Relaxed structures from a DFT study of the gas-phase ligand exchange Ga(CH3)3 + Al(CH3)2Cl → Ga(CH3)2Cl + Al(CH3)3

They can include metastable forms and fragments. Learned potentials proposed many of the starting structures.

The products' complex (1 Al, 5 C, 1 Cl, 1 Ga and 15 H atoms, singlet), relaxed in ωB97X-D3(BJ):
23
pbc="F F F"
Ga -0.849 -0.421 -1.117
C -0.221 -2.247 -1.474
H 0.877 -2.284 -1.55
H -0.643 -2.635 -2.414
H -0.524 -2.923 -0.66
C -2.079 0.717 -2.13
H -3.032 0.196 -2.311
H -2.296 1.645 -1.58
H -1.652 0.988 -3.109
C 0.8 0.897 -0.679
H 1.089 0.592 -1.702
H 0.478 1.945 -0.734
H 1.789 0.875 -0.18
Al 0.342 0.263 1.32
C 1.469 -1.258 1.789
H 1.373 -2.087 1.068
H 1.197 -1.658 2.781
H 2.536 -0.981 1.835
C 0.291 1.955 2.284
H -0.437 2.658 1.845
H 1.275 2.456 2.291
H -0.001 1.801 3.337
Cl -1.784 -0.496 1.091

The reactants' complex (1 Al, 5 C, 1 Cl, 1 Ga and 15 H atoms, singlet), relaxed in ωB97X-D3(BJ):
23
pbc="F F F"
Ga 1.004 -0.443 -0.298
C 0.695 -1.607 -1.847
H 1.287 -1.276 -2.715
H -0.366 -1.606 -2.139
H 0.986 -2.645 -1.623
C 0.081 1.459 -0.924
H -0.59 1.277 -1.776
H -0.158 2.459 -0.512
H 1.097 1.62 -1.322
C 2.675 -0.04 0.645
H 2.495 0.655 1.479
H 3.128 -0.957 1.054
H 3.409 0.42 -0.034
Al -0.925 0.82 0.792
C -0.466 -1.184 1.168
H -0.877 -0.932 2.165
H 0.382 -1.835 1.438
H -1.212 -1.799 0.644
C -2.824 0.9 0.403
H -3.426 0.56 1.263
H -3.095 0.269 -0.461
H -3.143 1.93 0.174
Cl -0.158 1.957 2.428
